Relaxed structures: amorphous Al62Mg33Si5 oxide

A learned potential made each cell by melting and quenching, and DFT then relaxed it at 0 K.

A cell of the glass, with its volume free (Al26Mg14O57Si2), relaxed in r2SCAN+rVV10:
99
Lattice="10.4066 0 0 0 10.4066 0 0 0 10.4066" pbc="T T T"
Al 4.435 2.404 0.14
O 5.432 7.3 0.118
Mg 0.384 8.234 0.119
Mg 7.156 1.038 0.215
O 9.926 4.833 0.202
O 6.157 4.922 0.153
O 8.681 7.809 0.386
O 7.88 2.926 0.709
O 2.321 7.95 0.712
O 8.907 0.252 0.812
Mg 1.719 3.984 0.888
O 0.35 2.441 0.961
Mg 2.657 9.875 1.07
O 3.572 3.451 1.331
Al 9.418 3.541 1.264
O 5.533 1.58 1.475
Mg 5.838 6.115 1.613
O 4.575 9.469 1.558
O 3.82 6.181 2.122
Al 9.023 7.618 2.119
O 0.314 7.726 2.054
Al 1.948 6.958 2.229
O 1.274 5.271 2.423
Mg 6.814 2.748 2.496
Al 9.029 0.185 2.559
O 2.933 0.693 2.65
Al 4.11 4.5 2.639
Al 4.774 0.561 2.741
O 0.341 0.199 2.884
O 5.929 4.47 2.89
O 9.248 3.735 2.995
Mg 4.387 7.996 2.957
O 8.327 9.019 2.975
O 8.012 1.388 3.249
O 8.75 6.271 3.219
O 6.196 7.229 3.24
Al 10.173 5.188 3.368
Si 1.613 0.841 3.594
O 2.561 7.884 3.67
O 5.593 9.794 3.923
Mg 7.072 5.592 4.047
Al 6.934 8.643 3.951
O 5.177 1.704 4.215
O 3.599 4.164 4.252
O 1.316 2.218 4.386
Mg 8.798 2.371 4.75
O 0.306 5.039 5.031
O 2.027 10.342 4.963
Al 4.338 2.898 5.173
Al 2.107 8.551 5.215
Mg 1.96 4.062 5.277
Al 6.083 0.493 5.371
O 8.191 4.178 5.652
O 7.157 8.714 5.672
O 7.602 1.182 5.928
O 6.239 6.029 6.005
Al 1.724 1.274 6.123
O 0.698 8.343 6.141
O 3.551 8.243 6.248
O 3.057 2.386 6.267
Al 9.567 5.118 6.3
O 5.499 3.317 6.399
Mg 4.138 6.363 6.479
O 0.004 1.671 6.568
Al 6.756 4.418 6.659
O 8.951 6.704 6.689
Al 7.291 7.341 6.688
O 5.048 0.291 6.821
O 2.688 5.087 6.779
Mg 8.751 0.487 7.282
Al 10.086 7.925 7.408
Al 3.883 9.521 7.411
O 2.39 0.217 7.645
Mg 4.875 2.063 7.772
O 10.225 4.399 7.811
Al 10.307 2.647 8.03
O 9.012 9.149 8.151
O 7.153 4.659 8.325
Al 3.197 4.635 8.375
O 4.457 5.953 8.439
O 6.965 7.4 8.41
O 0.325 7.148 8.842
O 9.142 1.687 8.926
O 1.337 2.235 8.913
O 3.842 3.181 8.999
O 4.001 8.885 9.028
Si 2.118 0.845 9.14
Al 0.35 5.453 9.235
Al 6.037 6.108 9.245
O 6.028 2.19 9.433
Al 7.892 8.568 9.439
O 2.072 5.216 9.647
Al 6.985 3.634 9.762
Mg 3.409 7.021 9.839
O 6.671 9.749 9.852
O 1.039 10.324 10.038
O 3.384 0.92 10.148
Al 5.183 9.021 10.346
Al 10.118 1.147 10.372

A cell of the glass, with its volume free (Al26Mg14O57Si2), relaxed in r2SCAN+rVV10:
99
Lattice="10.2841 0 0 0 10.2841 0 0 0 10.2841" pbc="T T T"
O 8.997 0.749 0.373
O 6.823 2.329 0.462
O 4.478 3.407 0.831
O 10.057 5.759 0.84
Mg 9.718 7.777 0.791
O 1.595 3.029 0.885
Si 8.783 4.799 1.179
Mg 1.909 10.152 1.243
O 3.021 6.021 1.304
Mg 5.161 1.618 1.543
O 9.199 3.274 1.512
O 1.087 8.432 1.805
O 5.774 9.963 1.755
Al 9.182 1.594 1.921
Al 3.857 4.546 2.007
O 0.508 0.949 2.292
O 3.119 1.049 2.397
Al 2.152 7.186 2.376
O 8.639 8.432 2.43
O 8.06 5.443 2.511
Al 1.766 2.33 2.559
O 5.204 5.264 2.819
Al 7.113 9.448 2.808
O 8.011 0.767 2.88
O 3.583 8.07 3
O 6.383 7.773 3.122
Mg 4.351 9.966 3.221
O 2.855 3.787 3.264
Mg 10.181 9.556 3.255
O 5.636 2.375 3.45
Al 4.923 6.899 3.366
Al 7.92 6.967 3.436
Mg 6.774 4.194 3.587
O 1.51 6.279 3.776
O 0.686 3.005 3.893
Al 7.007 1.506 4.245
O 8.125 2.893 4.445
Al 1.36 4.575 4.437
O 6.401 10.052 4.378
Mg 4.062 2.959 4.672
O 0.971 8.693 4.762
O 9.754 0.589 4.92
Al 9.719 2.355 4.946
O 7.007 5.799 4.872
O 8.909 7.385 4.856
O 4.335 6.637 4.991
Al 0.338 6.973 5.022
Mg 3.033 8.16 5.092
O 10.007 5.199 5.21
O 3.977 9.915 5.157
O 5.295 4.004 5.791
Al 5.515 5.734 5.863
Al 8.448 5.779 5.905
O 2.842 1.983 5.951
O 2.259 4.544 5.995
Al 0.15 9.733 6.002
Al 5.685 10.187 6.008
O 6.519 1.541 6.093
Al 3.079 0.354 6.521
O 0.047 2.787 6.563
O 0.855 7.028 6.722
Al 6.439 3.165 6.801
Al 1.814 3.071 6.881
O 7.87 4.249 6.935
O 3.367 8.003 6.999
O 6.359 8.854 7.029
Mg 2.583 6.174 7.129
O 1.514 10.079 7.082
O 4.568 0.367 7.439
O 5.639 6.346 7.477
O 8.468 6.802 7.469
O 9.413 9.454 7.47
Al 9.318 3.644 7.733
Al 4.904 7.951 7.744
Al 7.922 8.546 7.885
Al 10.164 6.621 8.101
O 5.77 2.972 8.458
O 10.206 4.921 8.494
O 1.843 2.872 8.602
Al 0.694 9.416 8.559
Al 5.325 1.242 8.717
O 8.862 2.374 8.834
O 6.894 0.431 9.018
O 2.603 5.779 8.997
Mg 6.946 6.227 9.058
O 0.248 7.871 9.272
O 4.576 8.007 9.508
O 7.5 8.087 9.547
O 1.285 0.204 9.757
Si 7.864 1.498 9.793
Mg 0.427 1.928 9.787
Mg 3.089 2.435 10.031
Mg 1.258 4.769 10.019
O 5.357 5.497 10.002
Al 3.892 6.406 9.952
O 4.334 0.966 10.071
Al 6.008 3.869 10.145
O 7.7 4.759 10.214
Mg 5.96 9.183 10.271

A cell of the glass, with its volume free (Al26Mg14O57Si2), relaxed in r2SCAN+rVV10:
99
Lattice="10.4365 0 0 0 10.4365 0 0 0 10.4365" pbc="T T T"
Al 4.902 9.245 0.247
Al 3.091 2.492 0.317
Mg 8.974 4.565 0.284
O 7.634 6.125 0.295
Al 1.997 10.173 0.287
O 4.891 5.178 0.526
O 8.248 0.929 0.612
Mg 10.192 1.168 0.559
Al 3.219 5.55 0.846
O 2.275 3.989 0.944
O 5.894 0.036 1.037
Mg 0.893 7.045 1.042
O 3.329 9.332 1.035
Al 6.143 6.275 1.199
O 5.238 7.8 1.205
O 8.015 8.708 1.179
O 0.624 10.068 1.359
Si 7.482 10.179 1.387
O 9.875 2.851 1.489
O 10.323 5.484 1.463
O 3.461 1.536 1.691
Al 0.684 4.016 1.889
O 2.618 6.742 2.061
Mg 8.138 2.216 2.401
O 6.187 2.447 2.418
Al 4.954 1.212 2.481
Al 3.76 8.544 2.627
O 6.404 5.713 2.843
O 7.715 0.156 2.956
Mg 0.699 10.125 3.287
Mg 5.586 3.979 3.414
O 3.733 4.566 3.432
O 4.933 9.977 3.396
O 0.961 3.989 3.597
O 2.37 9.139 3.608
Al 3.001 6.093 3.671
O 4.28 7.337 3.905
Al 5.916 6.801 4.107
Al 6.593 9.864 4.11
O 8.878 2.61 4.202
O 6.991 8.163 4.186
O 4.205 1.831 4.292
Mg 2.652 3.155 4.312
O 10.139 8.829 4.497
Mg 3.194 0.169 4.623
O 1.426 1.171 4.57
Al 9.927 3.992 4.571
Mg 8.786 7.327 4.554
O 8.805 5.341 4.931
O 1.806 6.405 4.92
O 6.399 3.297 5.192
Mg 1.635 8.325 5.239
O 6.671 0.697 5.391
O 5.965 5.762 5.533
Al 5.378 1.937 5.566
Al 8.039 1.974 5.664
Al 0.47 1.741 5.914
Al 7.377 4.671 5.981
O 9.388 0.763 6.063
O 0.263 3.478 6.106
Al 9.584 9.448 6.083
O 3.063 4.093 6.185
Al 2.212 5.626 6.426
O 8.366 8.234 6.377
O 3.068 9.625 6.378
O 8.196 3.316 6.846
Al 5.042 6.005 7.03
O 0.593 8.962 6.974
O 4.527 1.817 7.113
O 3.451 6.745 7.086
O 1.399 1.363 7.391
O 7.915 5.87 7.416
O 5.883 7.534 7.412
Mg 9.588 4.593 7.463
Al 1.834 10.119 7.544
O 0.911 5.885 7.616
Si 7.526 7.471 7.561
Mg 4.232 8.581 7.557
Al 3.782 3.371 7.666
O 5.091 4.552 7.986
O 6.897 1.123 8.418
Al 5.225 1.064 8.637
Mg 0.926 7.734 8.593
O 2.338 3.554 8.703
Al 0.834 2.373 8.806
O 7.818 8.258 8.9
O 4.72 9.83 9.025
O 9.77 1.515 9.084
Al 1.401 5.009 9.115
O 1.973 9.384 9.12
O 10.386 4.04 9.232
Al 8.083 1.831 9.411
O 4.482 2.406 9.607
Mg 5.842 3.964 9.725
O 7.616 3.385 10.024
O 2.214 6.271 9.987
O 10.179 7.521 10.042
O 1.726 1.477 10.164
Al 8.493 7.628 10.349

A cell of the glass, with its volume free (Al26Mg14O57Si2), relaxed in r2SCAN+rVV10:
99
Lattice="10.5672 0 0 0 10.5672 0 0 0 10.5672" pbc="T T T"
Si 10.226 0.345 0.154
Al 8.439 5.641 0.206
O 7.824 7.425 0.18
O 4.904 3.886 0.433
O 9.199 9.699 0.646
Al 3.693 0.332 0.713
O 8.256 3.954 0.768
O 5.022 7.873 0.939
O 0.428 7.754 1.006
Al 3.261 7.803 1.043
O 2.99 1.759 1.345
Al 9.216 7.98 1.361
O 10.485 1.172 1.507
O 3.006 9.497 1.57
O 5.227 0.256 1.681
Al 3.95 3.157 1.78
O 8.945 6.241 1.958
Mg 1.299 2.493 2.05
Al 5.405 9.103 2.147
O 7.772 1.637 2.343
Al 8.464 3.25 2.342
O 2.748 6.754 2.343
Mg 8.713 10.478 2.43
O 2.614 4.017 2.5
Al 6.136 1.3 2.833
O 5.239 2.797 2.873
Mg 0.961 7.447 2.883
O 7.037 9.354 2.869
O 10.077 3.223 3.148
O 9.641 8.576 3.05
Mg 2.591 10.346 3.369
O 7.562 4.318 3.465
Al 2.953 5.411 3.49
Al 8.231 5.927 3.513
O 1.533 1.386 3.78
O 4.726 8.654 3.764
Al 10.48 1.819 4.208
O 1.459 8.905 4.236
Mg 5.856 4.006 4.331
O 9.503 0.34 4.383
O 7.233 7.064 4.449
Al 6.364 8.573 4.352
Al 10.329 9.305 4.458
O 6.283 0.956 4.566
O 1.564 5.729 4.589
Mg 10.54 4.494 4.707
O 4.202 5.071 4.678
O 9.401 6.008 4.824
O 3.477 0.129 5.145
Mg 7.856 0.356 5.584
Al 4.903 0.983 5.634
Mg 2.324 1.832 5.614
O 0.239 2.761 5.643
Mg 2.954 8.876 5.64
O 4.294 2.605 5.693
Al 8.489 7.212 5.772
O 9.73 8.538 5.945
O 6.832 9.192 5.922
Al 2.057 5.94 6.281
Al 4.377 4.218 6.363
O 6.053 4.69 6.5
O 3.205 7.174 6.755
O 2.729 4.487 7.006
O 8.346 1.335 7.102
O 0.581 6.415 7.166
Al 0.404 8.248 7.224
O 1.756 9.328 7.162
O 5.358 0.411 7.273
Mg 9.681 2.69 7.27
O 8.78 4.458 7.302
O 7.859 6.94 7.373
O 2.24 1.764 7.573
Al 7.265 5.251 7.633
Al 6.183 9.353 7.577
Al 2.001 3.334 8.233
Al 10.128 5.238 8.176
O 0.363 3.727 8.326
O 5.208 8.191 8.434
Mg 2.188 0.126 8.508
O 4.69 3.266 8.457
Al 3.688 7.334 8.457
O 7.546 9.654 8.603
Al 8.008 0.775 8.723
Al 5.051 1.491 8.678
O 10.354 8.453 8.799
Mg 8.531 7.973 8.995
O 4.316 5.864 9.26
O 6.639 1.677 9.428
O 6.975 5.254 9.427
O 9.508 1.157 9.53
O 3.904 0.484 9.565
Si 4.1 4.293 9.627
O 9.673 6.001 9.618
O 2.568 3.892 9.797
O 2.619 7.855 9.855
Mg 5.983 7.012 10.023
Al 0.937 8.465 10.098
O 1.087 10.268 10.148
Mg 6.762 3.428 10.253

A cell of the glass, with its volume free (Al26Mg14O57Si2), relaxed in r2SCAN+rVV10:
99
Lattice="10.3464 0 0 0 10.3464 0 0 0 10.3464" pbc="T T T"
O 0.433 8.82 0.121
Mg 5.072 9.316 0.122
Al 9.22 9.621 0.127
O 3.488 2.511 0.234
O 9.133 5.138 0.29
O 1.212 6.104 0.522
O 8.108 8.307 0.467
O 0.378 3.217 0.649
Si 3.153 0.981 0.708
O 4.197 5.813 1.169
Al 0.23 4.915 1.43
O 9.607 0.306 1.63
O 4.391 0.483 1.647
O 1.781 0.885 1.558
O 5.657 8.206 1.633
Mg 3.961 3.82 1.719
Mg 7.672 4.263 1.66
Al 2.549 6.308 1.677
Al 0.246 1.861 1.781
O 5.879 3.298 1.94
O 6.843 0.452 2.016
O 2.395 7.978 2.098
Al 7.574 7.97 2.14
Mg 0.55 8.953 2.069
O 7.158 6.156 2.171
Al 5.432 6.552 2.226
Al 5.581 1.645 2.41
O 2.066 4.742 2.414
O 8.868 2.582 2.538
Al 8.32 0.903 2.761
O 9.594 4.98 2.907
O 9.208 8.091 2.967
O 3.472 2.538 3.228
Mg 5.504 9.548 3.18
O 0.847 2.425 3.438
Mg 2.271 0.875 3.628
O 4.715 6.299 3.764
Al 2.433 8.347 3.815
Al 9.776 3.516 3.937
Al 2.107 3.705 3.913
O 6.758 8.183 3.94
O 1.155 9.581 3.895
Mg 8.607 6.391 3.967
O 5.43 1.1 4.125
O 3.87 9.207 4.264
O 8.421 0.437 4.39
O 2 6.819 4.445
Mg 9.604 9.268 4.636
Al 4.381 2.486 4.888
Al 5.883 7.014 4.947
O 0.756 4.402 4.973
O 7.072 5.749 5.108
O 3.31 3.909 5.222
Mg 3.545 5.8 5.249
O 8.629 3.498 5.258
Mg 6.969 1.005 5.607
O 3.159 1.133 5.62
Al 0.896 6.075 5.557
O 5.87 2.972 5.705
O 9.667 6.809 5.668
Al 7.079 4.187 5.809
Al 4.14 9.932 5.842
O 4.707 6.994 6.278
O 0.247 1.786 6.361
O 5.781 9.838 6.447
O 9.518 9.27 6.607
Al 9.299 2.963 6.828
O 2.158 6.101 6.845
Al 1.882 1.471 6.894
Al 9.074 7.662 7.129
O 3.175 9.118 7.064
O 8.231 1.534 7.154
Al 9.74 0.42 7.483
O 7.658 4.204 7.492
Al 3.442 7.36 7.533
Mg 1.921 4.418 7.82
O 7.441 7.671 7.763
O 2.726 2.6 7.864
Al 6.102 8.801 7.919
O 1.186 0.247 7.988
O 10.303 3.789 8.106
O 9.821 6.954 8.564
Al 2.318 9.472 8.618
O 5.671 2.831 8.759
O 4.813 7.793 8.785
Mg 7.32 1.194 8.909
Si 6.887 3.896 8.893
O 3.574 4.827 8.89
O 2.238 7.738 8.884
Al 3.95 3.127 8.96
O 9.098 0.343 9.16
O 6.227 10.032 9.15
Mg 4.804 6.059 9.644
Mg 8.089 6.687 9.6
O 7.983 2.975 9.741
Al 9.606 3.711 9.698
O 6.572 5.281 9.654
Al 0.754 7.311 9.664
O 3.277 10.249 9.85

A cell of the glass, with its volume free (Al26Mg13O58Si3), relaxed in r2SCAN+rVV10:
100
Lattice="10.3439 0 0 0 10.3439 0 0 0 10.3439" pbc="T T T"
O 2.378 1.81 0.135
Al 0.666 1.552 0.165
Al 7.074 9.052 0.272
O 3.404 4.887 0.445
Mg 0.233 4.352 0.484
Al 5.027 5.65 0.499
Si 6.629 3.013 0.596
O 5.329 2.122 1.018
O 9.147 5.479 1.011
O 7.435 7.516 1.041
O 2.772 8.545 1.209
O 7.696 0.015 1.289
Al 1.119 7.938 1.334
Mg 3.512 2.996 1.53
Al 9.355 0.158 1.796
O 10.336 1.618 1.828
O 7.616 3.2 1.852
O 5.568 6.154 2.09
O 5.518 8.929 2.108
O 10.262 8.973 2.12
Mg 5.997 0.609 2.186
O 1.287 3.933 2.189
O 1.048 6.573 2.403
Al 6.604 7.533 2.627
Al 3.859 8.51 2.616
O 2.683 1.605 2.774
Mg 9.551 5.96 2.773
Al 1.14 2.338 2.946
Al 2.26 5.327 2.937
O 3.756 4.377 3.136
O 3.421 6.948 3.387
Al 7.838 3.68 3.525
O 8.298 7.411 3.551
O 8.989 0.028 3.703
O 5.323 1.488 3.727
Al 4.857 5.679 3.712
Al 9.515 8.693 3.703
O 3.728 9.59 4.048
Al 3.688 1.105 4.08
O 9.364 4.521 4.064
O 6.536 4.724 4.083
O 5.824 7.519 4.327
O 0.534 1.955 4.557
O 7.882 2.347 4.655
O 1.732 5.428 4.704
Mg 2.066 7.428 4.789
Al 9.248 1.342 4.86
O 0.294 8.338 4.96
Al 0.268 4.698 5.328
Al 4.834 8.736 5.289
Mg 6.167 1.69 5.407
Mg 7.481 7.199 5.43
O 3.184 2.031 5.515
O 4.636 5.457 5.567
O 5.968 10.097 5.695
Al 6.148 4.576 5.787
Mg 3.128 4.116 5.917
Al 1.564 1.626 6.15
O 3.401 8.096 6.199
O 8.344 8.842 6.245
Al 10.179 9.47 6.322
O 1.573 10.151 6.296
O 1.144 3.594 6.411
O 9.533 0.839 6.536
O 9.971 5.867 6.526
O 7.364 5.578 6.583
O 6.032 3.14 6.694
Si 6.922 9.403 6.862
O 5.982 8.059 6.981
Si 8.724 5.21 7.389
Mg 4.433 6.7 7.355
Al 2.27 8.858 7.445
O 9.118 3.646 7.505
O 0.351 8.622 7.808
O 7.133 0.316 7.885
O 3.761 4.745 7.861
O 1.641 1.878 7.968
Mg 8.574 1.857 8.199
Al 0.652 3.409 8.155
Mg 0.51 6.615 8.3
O 2.422 7.137 8.33
Mg 5.188 3.552 8.403
O 4.568 1.736 8.617
O 2.964 9.803 8.739
O 8.845 6.022 8.754
Al 2.952 1.203 8.936
Al 5.972 0.885 9.142
O 1.201 4.878 9.068
Al 2.914 5.558 9.183
Al 9.906 8.996 9.325
O 8.25 8.539 9.371
O 4.646 6.778 9.543
O 7.18 2.145 9.625
O 10.133 2.764 9.625
Mg 3.959 8.602 9.915
O 5.618 9.717 9.913
O 10.152 0.074 10.22
O 6.074 4.367 10.164
O 0.172 7.564 10.205
Al 8.685 6.798 10.329
